Relaxed structures from a DFT study of BMe3 adsorbed on bare Ir(111)

They can include metastable forms and reference structures, such as a clean host or a free molecule. Learned potentials proposed many of the starting structures, and made any amorphous part.

A slab (BC3H9Ir64), relaxed in r2SCAN+rVV10 with the first 32 atoms held:
77
Lattice="10.8437 0 0 -5.4218 9.3909 0 0 0 28" pbc="T T F"
Ir 0 1.565 5
Ir 2.711 1.565 5
Ir 5.422 1.565 5
Ir 8.133 1.565 5
Ir -1.355 3.913 5
Ir 1.355 3.913 5
Ir 4.066 3.913 5
Ir 6.777 3.913 5
Ir -2.711 6.261 5
Ir 0 6.261 5
Ir 2.711 6.261 5
Ir 5.422 6.261 5
Ir -4.066 8.608 5
Ir -1.355 8.608 5
Ir 1.355 8.608 5
Ir 4.066 8.608 5
Ir 1.355 0.783 7.213
Ir 4.066 0.783 7.213
Ir 6.777 0.783 7.213
Ir 9.488 0.783 7.213
Ir 0 3.13 7.213
Ir 2.711 3.13 7.213
Ir 5.422 3.13 7.213
Ir 8.133 3.13 7.213
Ir -1.355 5.478 7.213
Ir 1.355 5.478 7.213
Ir 4.066 5.478 7.213
Ir 6.777 5.478 7.213
Ir -2.711 7.826 7.213
Ir 0 7.826 7.213
Ir 2.711 7.826 7.213
Ir 5.422 7.826 7.213
Ir -1.346 2.348 9.379
Ir 6.783 2.345 9.382
Ir 1.362 2.357 9.403
Ir 4.068 2.351 9.38
Ir -2.699 4.691 9.381
Ir 0.016 4.698 9.444
Ir 2.705 4.699 9.442
Ir 5.42 4.692 9.38
Ir -4.06 7.038 9.376
Ir -1.337 7.033 9.405
Ir 1.361 7.028 9.444
Ir 4.061 7.034 9.403
Ir -5.414 9.386 9.372
Ir -2.704 9.388 9.376
Ir 0.009 9.383 9.381
Ir 2.715 9.383 9.379
Ir -0.019 1.539 11.546
Ir 2.736 1.536 11.549
Ir -2.743 6.252 11.547
Ir 5.46 6.253 11.549
Ir -1.364 8.64 11.548
Ir 4.08 8.637 11.545
Ir 5.43 1.565 11.559
Ir 8.136 1.563 11.559
Ir -1.395 3.885 11.555
Ir 4.116 3.885 11.556
Ir 6.782 3.906 11.559
Ir -4.064 8.607 11.553
Ir 1.359 8.656 11.554
Ir 1.363 3.87 11.656
Ir -0.031 6.279 11.666
Ir 2.752 6.275 11.656
H 1.384 3.007 13.295
H -0.79 6.727 13.288
H 3.518 6.675 13.296
B 1.348 5.484 13.655
C 1.367 3.918 14.027
C -0.016 6.249 14.028
C 2.693 6.285 14.026
H 2.473 7.227 14.529
H 0.468 3.636 14.578
H 2.272 3.662 14.579
H -0.709 5.591 14.554
H 3.355 5.655 14.625
H 0.191 7.156 14.597

A slab (BC3H9Ir64), relaxed in r2SCAN+rVV10 with the first 32 atoms held:
77
Lattice="10.8437 0 0 -5.4218 9.3909 0 0 0 28" pbc="T T F"
Ir 0 1.565 5
Ir 2.711 1.565 5
Ir 5.422 1.565 5
Ir 8.133 1.565 5
Ir -1.355 3.913 5
Ir 1.355 3.913 5
Ir 4.066 3.913 5
Ir 6.777 3.913 5
Ir -2.711 6.261 5
Ir 0 6.261 5
Ir 2.711 6.261 5
Ir 5.422 6.261 5
Ir -4.066 8.608 5
Ir -1.355 8.608 5
Ir 1.355 8.608 5
Ir 4.066 8.608 5
Ir 1.355 0.783 7.213
Ir 4.066 0.783 7.213
Ir 6.777 0.783 7.213
Ir 9.488 0.783 7.213
Ir 0 3.13 7.213
Ir 2.711 3.13 7.213
Ir 5.422 3.13 7.213
Ir 8.133 3.13 7.213
Ir -1.355 5.478 7.213
Ir 1.355 5.478 7.213
Ir 4.066 5.478 7.213
Ir 6.777 5.478 7.213
Ir -2.711 7.826 7.213
Ir 0 7.826 7.213
Ir 2.711 7.826 7.213
Ir 5.422 7.826 7.213
Ir -1.35 2.345 9.392
Ir 1.362 2.344 9.396
Ir 4.073 2.345 9.392
Ir 6.783 2.345 9.39
Ir -2.706 4.692 9.39
Ir 0.005 4.692 9.392
Ir 2.717 4.692 9.392
Ir 5.428 4.692 9.39
Ir -4.061 7.039 9.392
Ir -1.35 7.04 9.392
Ir 1.361 7.04 9.393
Ir 4.072 7.04 9.392
Ir -5.416 9.388 9.396
Ir -2.707 9.388 9.396
Ir 0.005 9.388 9.392
Ir 2.716 9.388 9.392
Ir 0.003 1.563 11.569
Ir 2.719 1.564 11.569
Ir 5.43 1.562 11.562
Ir 8.136 1.561 11.563
Ir -1.351 3.912 11.562
Ir 1.361 3.914 11.563
Ir 4.072 3.913 11.563
Ir 6.782 3.91 11.564
Ir -2.704 6.255 11.563
Ir 0.005 6.258 11.565
Ir 2.716 6.258 11.565
Ir 5.425 6.256 11.562
Ir -4.061 8.602 11.568
Ir -1.346 8.603 11.563
Ir 1.361 8.605 11.565
Ir 4.068 8.603 11.563
H -0.584 1.745 14.281
H 3.177 1.977 14.274
H -3.922 7.998 14.275
H 3.58 0.298 14.712
H 0.672 2.933 14.709
H 5.266 8.489 14.712
B 1.365 0.777 14.832
C 2.894 1.126 14.908
C 0.298 1.926 14.909
C -4.518 8.668 14.909
H 3.089 1.481 15.932
H -0.099 1.921 15.936
H -4.309 8.323 15.933

A slab (BC3H9Ir64), relaxed in r2SCAN+rVV10 with the first 32 atoms held:
77
Lattice="10.8437 0 0 -5.4218 9.3909 0 0 0 28" pbc="T T F"
Ir 0 1.565 5
Ir 2.711 1.565 5
Ir 5.422 1.565 5
Ir 8.133 1.565 5
Ir -1.355 3.913 5
Ir 1.355 3.913 5
Ir 4.066 3.913 5
Ir 6.777 3.913 5
Ir -2.711 6.261 5
Ir 0 6.261 5
Ir 2.711 6.261 5
Ir 5.422 6.261 5
Ir -4.066 8.608 5
Ir -1.355 8.608 5
Ir 1.355 8.608 5
Ir 4.066 8.608 5
Ir 1.355 0.783 7.213
Ir 4.066 0.783 7.213
Ir 6.777 0.783 7.213
Ir 9.488 0.783 7.213
Ir 0 3.13 7.213
Ir 2.711 3.13 7.213
Ir 5.422 3.13 7.213
Ir 8.133 3.13 7.213
Ir -1.355 5.478 7.213
Ir 1.355 5.478 7.213
Ir 4.066 5.478 7.213
Ir 6.777 5.478 7.213
Ir -2.711 7.826 7.213
Ir 0 7.826 7.213
Ir 2.711 7.826 7.213
Ir 5.422 7.826 7.213
Ir -1.35 2.344 9.392
Ir 1.36 2.344 9.391
Ir 4.072 2.344 9.393
Ir 6.783 2.344 9.391
Ir -2.706 4.692 9.392
Ir 0.005 4.692 9.392
Ir 2.716 4.692 9.393
Ir 5.428 4.692 9.393
Ir -4.061 7.04 9.393
Ir -1.35 7.04 9.397
Ir 1.361 7.04 9.392
Ir 4.072 7.041 9.391
Ir -5.417 9.388 9.391
Ir -2.705 9.388 9.393
Ir 0.006 9.388 9.393
Ir 2.717 9.388 9.391
Ir 0.005 1.562 11.564
Ir 2.716 1.564 11.564
Ir 5.427 1.564 11.564
Ir 8.138 1.562 11.565
Ir -1.35 3.906 11.562
Ir 1.362 3.909 11.563
Ir 4.071 3.91 11.565
Ir 6.781 3.909 11.564
Ir -2.708 6.258 11.568
Ir 0.006 6.257 11.567
Ir 2.717 6.257 11.563
Ir 5.425 6.257 11.563
Ir -4.064 8.607 11.562
Ir -1.351 8.607 11.568
Ir 1.364 8.607 11.562
Ir 4.072 8.605 11.564
H -2.002 9.081 14.433
H -2.744 5.288 14.506
H 0.898 6.556 14.489
H -3.53 6.889 14.539
H -0.094 5.077 14.594
H -0.231 8.969 14.613
C 0.011 6.107 14.946
C -2.701 6.294 14.934
B -1.291 6.982 14.851
C -1.187 8.548 14.935
H 0.242 6.04 16.022
H -2.914 6.163 16.008
H -1.298 8.808 16.001

A slab (BC3H9Ir64), relaxed in r2SCAN+rVV10 with the first 32 atoms held:
77
Lattice="10.8437 0 0 -5.4218 9.3909 0 0 0 28" pbc="T T F"
Ir 0 1.565 5
Ir 2.711 1.565 5
Ir 5.422 1.565 5
Ir 8.133 1.565 5
Ir -1.355 3.913 5
Ir 1.355 3.913 5
Ir 4.066 3.913 5
Ir 6.777 3.913 5
Ir -2.711 6.261 5
Ir 0 6.261 5
Ir 2.711 6.261 5
Ir 5.422 6.261 5
Ir -4.066 8.608 5
Ir -1.355 8.608 5
Ir 1.355 8.608 5
Ir 4.066 8.608 5
Ir 1.355 0.783 7.213
Ir 4.066 0.783 7.213
Ir 6.777 0.783 7.213
Ir 9.488 0.783 7.213
Ir 0 3.13 7.213
Ir 2.711 3.13 7.213
Ir 5.422 3.13 7.213
Ir 8.133 3.13 7.213
Ir -1.355 5.478 7.213
Ir 1.355 5.478 7.213
Ir 4.066 5.478 7.213
Ir 6.777 5.478 7.213
Ir -2.711 7.826 7.213
Ir 0 7.826 7.213
Ir 2.711 7.826 7.213
Ir 5.422 7.826 7.213
Ir -1.348 2.348 9.377
Ir 1.362 2.346 9.377
Ir 4.073 2.341 9.383
Ir 6.783 2.344 9.374
Ir -2.702 4.701 9.403
Ir 0.001 4.705 9.406
Ir 2.712 4.695 9.382
Ir 5.431 4.693 9.383
Ir -4.048 7.037 9.407
Ir 1.348 7.038 9.406
Ir 4.071 7.039 9.376
Ir -5.411 9.385 9.378
Ir -2.696 9.378 9.407
Ir -0.001 9.38 9.403
Ir 2.714 9.384 9.377
Ir -1.35 7.04 9.481
Ir 2.701 1.593 11.55
Ir 5.439 1.589 11.548
Ir -1.351 3.865 11.55
Ir 1.377 3.884 11.55
Ir 6.765 3.886 11.548
Ir 2.747 6.257 11.55
Ir 5.393 6.255 11.549
Ir 1.399 8.628 11.55
Ir -0.002 1.561 11.555
Ir 8.139 1.562 11.557
Ir 4.071 3.91 11.562
Ir -4.104 8.63 11.552
Ir 4.069 8.612 11.555
Ir -2.736 6.243 11.662
Ir 0.034 6.241 11.668
Ir -1.352 8.639 11.663
H 4.041 0.122 13.307
H 0.803 5.802 13.31
H 7.337 5.828 13.306
B -1.344 7.036 13.668
C 0.009 6.247 14.042
C -2.705 6.259 14.038
C -1.337 8.604 14.038
H -2.495 5.334 14.578
H -0.213 5.327 14.584
H -3.379 6.908 14.6
H 0.689 6.891 14.602
H -2.227 8.864 14.614
H -0.423 8.882 14.566

A slab (BC3H9Ir64), relaxed in r2SCAN+rVV10 with the first 32 atoms held:
77
Lattice="10.8437 0 0 -5.4218 9.3909 0 0 0 28" pbc="T T F"
Ir 0 1.565 5
Ir 2.711 1.565 5
Ir 5.422 1.565 5
Ir 8.133 1.565 5
Ir -1.355 3.913 5
Ir 1.355 3.913 5
Ir 4.066 3.913 5
Ir 6.777 3.913 5
Ir -2.711 6.261 5
Ir 0 6.261 5
Ir 2.711 6.261 5
Ir 5.422 6.261 5
Ir -4.066 8.608 5
Ir -1.355 8.608 5
Ir 1.355 8.608 5
Ir 4.066 8.608 5
Ir 1.355 0.783 7.213
Ir 4.066 0.783 7.213
Ir 6.777 0.783 7.213
Ir 9.488 0.783 7.213
Ir 0 3.13 7.213
Ir 2.711 3.13 7.213
Ir 5.422 3.13 7.213
Ir 8.133 3.13 7.213
Ir -1.355 5.478 7.213
Ir 1.355 5.478 7.213
Ir 4.066 5.478 7.213
Ir 6.777 5.478 7.213
Ir -2.711 7.826 7.213
Ir 0 7.826 7.213
Ir 2.711 7.826 7.213
Ir 5.422 7.826 7.213
Ir -0.001 0.001 9.38
Ir 8.142 0.004 9.366
Ir 1.356 2.346 9.384
Ir 4.075 2.335 9.386
Ir 6.783 2.345 9.386
Ir -1.353 2.366 9.425
Ir -2.699 4.692 9.392
Ir 0.011 4.697 9.384
Ir 2.712 4.698 9.383
Ir 5.425 4.692 9.385
Ir -4.054 7.038 9.381
Ir -1.336 7.034 9.428
Ir 1.342 7.039 9.418
Ir 4.058 7.043 9.386
Ir -2.694 9.378 9.416
Ir 0.009 9.372 9.417
Ir 1.401 3.892 11.54
Ir -2.791 6.274 11.542
Ir 0.001 1.543 11.562
Ir 8.117 1.549 11.56
Ir 2.698 1.582 11.554
Ir 5.428 1.592 11.56
Ir -1.34 3.901 11.61
Ir 4.072 3.909 11.559
Ir 6.763 3.906 11.559
Ir 2.734 6.239 11.56
Ir 5.404 6.26 11.558
Ir -4.109 8.603 11.553
Ir -1.377 8.62 11.634
Ir 1.351 8.597 11.623
Ir 4.046 8.607 11.551
Ir -0.016 6.232 11.774
H -1.222 4.101 13.425
B 0.297 7.836 13.364
C -0.664 5.151 13.474
H -1.942 8.96 13.483
C -1.029 8.531 14.005
H 0.204 4.86 14.068
H -1.387 5.71 14.07
H 2.176 6.839 14.211
C 1.344 7.475 14.521
H 4.749 0.011 14.562
H -1.496 7.805 14.676
H 1.775 8.398 14.926
H 0.824 6.98 15.353

A slab (BC3H9Ir64), relaxed in r2SCAN+rVV10 with the first 32 atoms held:
77
Lattice="10.8437 0 0 -5.4218 9.3909 0 0 0 28" pbc="T T F"
Ir 0 1.565 5
Ir 2.711 1.565 5
Ir 5.422 1.565 5
Ir 8.133 1.565 5
Ir -1.355 3.913 5
Ir 1.355 3.913 5
Ir 4.066 3.913 5
Ir 6.777 3.913 5
Ir -2.711 6.261 5
Ir 0 6.261 5
Ir 2.711 6.261 5
Ir 5.422 6.261 5
Ir -4.066 8.608 5
Ir -1.355 8.608 5
Ir 1.355 8.608 5
Ir 4.066 8.608 5
Ir 1.355 0.783 7.213
Ir 4.066 0.783 7.213
Ir 6.777 0.783 7.213
Ir 9.488 0.783 7.213
Ir 0 3.13 7.213
Ir 2.711 3.13 7.213
Ir 5.422 3.13 7.213
Ir 8.133 3.13 7.213
Ir -1.355 5.478 7.213
Ir 1.355 5.478 7.213
Ir 4.066 5.478 7.213
Ir 6.777 5.478 7.213
Ir -2.711 7.826 7.213
Ir 0 7.826 7.213
Ir 2.711 7.826 7.213
Ir 5.422 7.826 7.213
Ir 0.001 0.003 9.383
Ir -1.346 2.348 9.387
Ir 4.071 2.346 9.385
Ir 6.786 2.341 9.389
Ir 1.356 2.359 9.404
Ir -2.699 4.704 9.38
Ir 0.003 4.699 9.427
Ir 2.701 4.686 9.404
Ir 5.432 4.693 9.38
Ir -4.054 7.04 9.385
Ir -1.331 7.027 9.404
Ir 1.36 7.026 9.4
Ir 4.069 7.04 9.382
Ir -2.699 9.384 9.38
Ir 0.011 9.38 9.392
Ir 2.697 9.376 9.426
Ir 2.787 6.248 11.54
Ir -1.404 8.637 11.538
Ir -0.004 1.538 11.552
Ir 2.725 1.553 11.552
Ir 5.426 1.582 11.561
Ir 8.141 1.58 11.564
Ir -1.365 3.91 11.626
Ir 1.369 3.912 11.631
Ir 4.102 3.906 11.551
Ir 6.791 3.906 11.554
Ir -2.727 6.272 11.553
Ir 5.44 6.263 11.559
Ir -4.068 8.612 11.557
Ir 1.376 8.604 11.616
Ir 4.089 8.61 11.563
Ir 0.012 6.303 11.779
B -0.253 4.691 13.342
H 1.165 8.45 13.431
H 1.99 3.568 13.494
C 0.602 7.404 13.485
C 1.079 4.008 14
H 1.312 6.847 14.097
H -0.273 7.705 14.064
H -2.159 5.631 14.2
C -1.314 5.008 14.503
H 0.715 3.155 14.579
H 1.539 4.756 14.651
H -1.726 4.072 14.899
H -0.802 5.505 15.339

A slab (BC3H9Ir64), relaxed in rev-vdW-DF2 with the first 32 atoms held:
77
Lattice="10.9141 0 0 -5.4571 9.4519 0 0 0 28.182" pbc="T T F"
Ir 0 1.575 5.033
Ir 2.729 1.575 5.033
Ir 5.457 1.575 5.033
Ir 8.186 1.575 5.033
Ir -1.364 3.938 5.033
Ir 1.364 3.938 5.033
Ir 4.092 3.938 5.033
Ir 6.821 3.938 5.033
Ir -2.729 6.302 5.033
Ir 0 6.302 5.033
Ir 2.729 6.302 5.033
Ir 5.457 6.302 5.033
Ir -4.092 8.664 5.033
Ir -1.364 8.664 5.033
Ir 1.364 8.664 5.033
Ir 4.092 8.664 5.033
Ir 1.364 0.788 7.26
Ir 4.092 0.788 7.26
Ir 6.821 0.788 7.26
Ir 9.55 0.788 7.26
Ir 0 3.15 7.26
Ir 2.729 3.15 7.26
Ir 5.457 3.15 7.26
Ir 8.186 3.15 7.26
Ir -1.364 5.514 7.26
Ir 1.364 5.514 7.26
Ir 4.092 5.514 7.26
Ir 6.821 5.514 7.26
Ir -2.729 7.877 7.26
Ir 0 7.877 7.26
Ir 2.729 7.877 7.26
Ir 5.457 7.877 7.26
Ir -1.356 2.363 9.441
Ir 4.094 2.366 9.441
Ir 6.826 2.36 9.444
Ir -2.718 4.722 9.442
Ir 5.455 4.723 9.441
Ir -4.087 7.085 9.437
Ir -5.45 9.448 9.433
Ir -2.722 9.449 9.437
Ir 0.008 9.445 9.442
Ir 2.732 9.445 9.441
Ir 1.369 2.373 9.464
Ir 0.015 4.729 9.503
Ir 2.722 4.73 9.502
Ir -1.346 7.079 9.465
Ir 1.369 7.074 9.503
Ir 4.087 7.079 9.464
Ir -0.019 1.55 11.622
Ir 2.753 1.547 11.624
Ir 5.464 1.576 11.635
Ir 8.188 1.574 11.634
Ir -1.405 3.911 11.63
Ir 4.141 3.91 11.632
Ir 6.825 3.932 11.634
Ir -2.76 6.294 11.623
Ir 5.494 6.295 11.624
Ir -4.092 8.664 11.629
Ir -1.374 8.695 11.623
Ir 1.368 8.712 11.63
Ir 4.105 8.694 11.621
Ir 1.371 3.898 11.726
Ir -0.03 6.319 11.735
Ir 2.767 6.315 11.725
H 1.394 3.027 13.384
H 3.535 6.723 13.385
H -0.797 6.768 13.378
B 1.355 5.518 13.739
C 1.36 3.948 14.114
C -0.006 6.296 14.115
C 2.71 6.31 14.114
H 2.487 7.25 14.639
H 0.446 3.67 14.658
H 2.263 3.693 14.688
H -0.698 5.639 14.661
H 3.377 5.666 14.706
H 0.212 7.213 14.682

A slab (BC3H9Ir64), relaxed in vdW-DF2 with the first 32 atoms held:
77
Lattice="11.2731 0 0 -5.6365 9.7628 0 0 0 29.1088" pbc="T T F"
Ir 0 1.627 5.198
Ir 2.818 1.627 5.198
Ir 5.637 1.627 5.198
Ir 8.455 1.627 5.198
Ir -1.409 4.068 5.198
Ir 1.409 4.068 5.198
Ir 4.227 4.068 5.198
Ir 7.045 4.068 5.198
Ir -2.818 6.509 5.198
Ir 0 6.509 5.198
Ir 2.818 6.509 5.198
Ir 5.637 6.509 5.198
Ir -4.227 8.949 5.198
Ir -1.409 8.949 5.198
Ir 1.409 8.949 5.198
Ir 4.227 8.949 5.198
Ir 1.409 0.814 7.499
Ir 4.227 0.814 7.499
Ir 7.045 0.814 7.499
Ir 9.864 0.814 7.499
Ir 0 3.254 7.499
Ir 2.818 3.254 7.499
Ir 5.637 3.254 7.499
Ir 8.455 3.254 7.499
Ir -1.409 5.695 7.499
Ir 1.409 5.695 7.499
Ir 4.227 5.695 7.499
Ir 7.045 5.695 7.499
Ir -2.818 8.136 7.499
Ir 0 8.136 7.499
Ir 2.818 8.136 7.499
Ir 5.637 8.136 7.499
Ir 0.002 -0.001 9.759
Ir 5.638 -0.001 9.76
Ir 8.456 -0.001 9.76
Ir -1.408 2.44 9.76
Ir 1.411 2.439 9.759
Ir 4.229 2.44 9.76
Ir 7.047 2.44 9.761
Ir -2.817 4.88 9.76
Ir 0.001 4.88 9.76
Ir 2.82 4.881 9.76
Ir 5.638 4.88 9.76
Ir -4.226 7.322 9.759
Ir -1.408 7.322 9.759
Ir 1.41 7.321 9.76
Ir 4.23 7.322 9.758
Ir -2.817 9.762 9.759
Ir 0.002 1.626 12.022
Ir 2.821 1.626 12.022
Ir 5.639 1.626 12.023
Ir 8.457 1.626 12.023
Ir -1.409 4.066 12.022
Ir 1.411 4.065 12.021
Ir 4.23 4.066 12.022
Ir 7.048 4.067 12.023
Ir -2.817 6.507 12.021
Ir 0 6.508 12.022
Ir 2.822 6.508 12.02
Ir 5.639 6.507 12.022
Ir -4.225 8.948 12.023
Ir -1.407 8.949 12.022
Ir 1.411 8.95 12.022
Ir 4.229 8.948 12.021
H -0.317 6.548 14.931
H 1.396 3.754 15.169
H 3.443 6.873 15.2
H 3.067 4.225 15.558
H 2.168 8.043 15.625
C 2.018 4.375 15.828
B 1.535 5.878 15.857
C -0.008 6.204 15.933
C 2.584 7.057 15.856
H -0.653 5.357 16.186
H -0.237 7.042 16.601
H 1.873 3.949 16.833
H 3.005 7.121 16.872

A slab (BC3H9Ir64), relaxed in rev-vdW-DF2 with the first 32 atoms held:
77
Lattice="10.9141 0 0 -5.4571 9.4519 0 0 0 28.182" pbc="T T F"
Ir 0 1.575 5.033
Ir 2.729 1.575 5.033
Ir 5.457 1.575 5.033
Ir 8.186 1.575 5.033
Ir -1.364 3.938 5.033
Ir 1.364 3.938 5.033
Ir 4.092 3.938 5.033
Ir 6.821 3.938 5.033
Ir -2.729 6.302 5.033
Ir 0 6.302 5.033
Ir 2.729 6.302 5.033
Ir 5.457 6.302 5.033
Ir -4.092 8.664 5.033
Ir -1.364 8.664 5.033
Ir 1.364 8.664 5.033
Ir 4.092 8.664 5.033
Ir 1.364 0.788 7.26
Ir 4.092 0.788 7.26
Ir 6.821 0.788 7.26
Ir 9.55 0.788 7.26
Ir 0 3.15 7.26
Ir 2.729 3.15 7.26
Ir 5.457 3.15 7.26
Ir 8.186 3.15 7.26
Ir -1.364 5.514 7.26
Ir 1.364 5.514 7.26
Ir 4.092 5.514 7.26
Ir 6.821 5.514 7.26
Ir -2.729 7.877 7.26
Ir 0 7.877 7.26
Ir 2.729 7.877 7.26
Ir 5.457 7.877 7.26
Ir -0.002 0.001 9.44
Ir 8.193 0.004 9.428
Ir 1.364 2.362 9.444
Ir 4.1 2.352 9.447
Ir 6.826 2.36 9.448
Ir 0.009 4.728 9.446
Ir 2.729 4.729 9.443
Ir 5.459 4.723 9.446
Ir -4.084 7.085 9.441
Ir 4.084 7.089 9.446
Ir -1.363 2.382 9.484
Ir -2.718 4.723 9.453
Ir -1.345 7.081 9.489
Ir 1.349 7.084 9.48
Ir -2.712 9.44 9.476
Ir 0.007 9.435 9.476
Ir 0 1.554 11.637
Ir 2.715 1.593 11.63
Ir 5.462 1.603 11.635
Ir 8.169 1.56 11.635
Ir 1.408 3.918 11.616
Ir 4.098 3.935 11.635
Ir 6.807 3.933 11.635
Ir -2.808 6.314 11.617
Ir 2.752 6.279 11.635
Ir 5.439 6.301 11.633
Ir -4.136 8.659 11.629
Ir 4.071 8.665 11.627
Ir -1.351 3.926 11.678
Ir -1.387 8.677 11.704
Ir 1.357 8.653 11.697
Ir -0.017 6.277 11.853
H -1.219 4.138 13.526
B 0.314 7.886 13.451
C -0.663 5.187 13.568
H -1.939 9.002 13.574
C -1.013 8.578 14.095
H 0.219 4.908 14.161
H -1.386 5.762 14.163
H 2.223 6.905 14.285
C 1.372 7.526 14.605
H 4.795 0.007 14.657
H -1.48 7.846 14.776
H 1.788 8.457 15.029
H 0.856 7.003 15.434

A slab (BC3H9Ir64), relaxed in vdW-DF2 with the first 32 atoms held:
77
Lattice="11.2731 0 0 -5.6365 9.7628 0 0 0 29.1088" pbc="T T F"
Ir 0 1.627 5.198
Ir 2.818 1.627 5.198
Ir 5.637 1.627 5.198
Ir 8.455 1.627 5.198
Ir -1.409 4.068 5.198
Ir 1.409 4.068 5.198
Ir 4.227 4.068 5.198
Ir 7.045 4.068 5.198
Ir -2.818 6.509 5.198
Ir 0 6.509 5.198
Ir 2.818 6.509 5.198
Ir 5.637 6.509 5.198
Ir -4.227 8.949 5.198
Ir -1.409 8.949 5.198
Ir 1.409 8.949 5.198
Ir 4.227 8.949 5.198
Ir 1.409 0.814 7.499
Ir 4.227 0.814 7.499
Ir 7.045 0.814 7.499
Ir 9.864 0.814 7.499
Ir 0 3.254 7.499
Ir 2.818 3.254 7.499
Ir 5.637 3.254 7.499
Ir 8.455 3.254 7.499
Ir -1.409 5.695 7.499
Ir 1.409 5.695 7.499
Ir 4.227 5.695 7.499
Ir 7.045 5.695 7.499
Ir -2.818 8.136 7.499
Ir 0 8.136 7.499
Ir 2.818 8.136 7.499
Ir 5.637 8.136 7.499
Ir 1.408 2.446 9.754
Ir 4.233 2.432 9.759
Ir 7.048 2.43 9.752
Ir 9.862 2.436 9.762
Ir -2.81 4.885 9.751
Ir 0.005 4.907 9.785
Ir 2.808 4.893 9.759
Ir 5.637 4.88 9.751
Ir -4.219 7.323 9.756
Ir -1.381 7.317 9.782
Ir 1.397 7.326 9.794
Ir 4.21 7.324 9.756
Ir 0.017 9.744 9.766
Ir 2.802 9.747 9.765
Ir -2.803 9.755 9.764
Ir 5.63 9.759 9.757
Ir 0.004 1.626 12.017
Ir 2.813 1.627 12.018
Ir 5.636 1.647 12.006
Ir 8.458 1.635 12.019
Ir -1.424 4.045 12.007
Ir 1.429 4.047 12.012
Ir 4.228 4.071 12.018
Ir 7.044 4.072 12.012
Ir -2.839 6.502 12.01
Ir 2.835 6.505 12.015
Ir 5.639 6.505 12.014
Ir 4.243 8.945 12.008
Ir -4.226 8.953 12.018
Ir -1.41 8.957 12.013
Ir -0.012 6.488 12.205
Ir 1.417 8.986 12.286
C -0.097 6.282 14.364
B 1.537 9.199 14.389
H -0.517 5.312 14.623
H 3.78 8.735 14.622
H 0.913 6.357 14.764
H -0.727 7.073 14.766
H -0.692 9.53 14.8
C 2.859 8.867 15.198
C 0.295 9.71 15.234
H 6.03 1.038 15.337
H 2.692 7.934 15.756
H 3.043 9.643 15.953
H 0.309 9.3 16.252
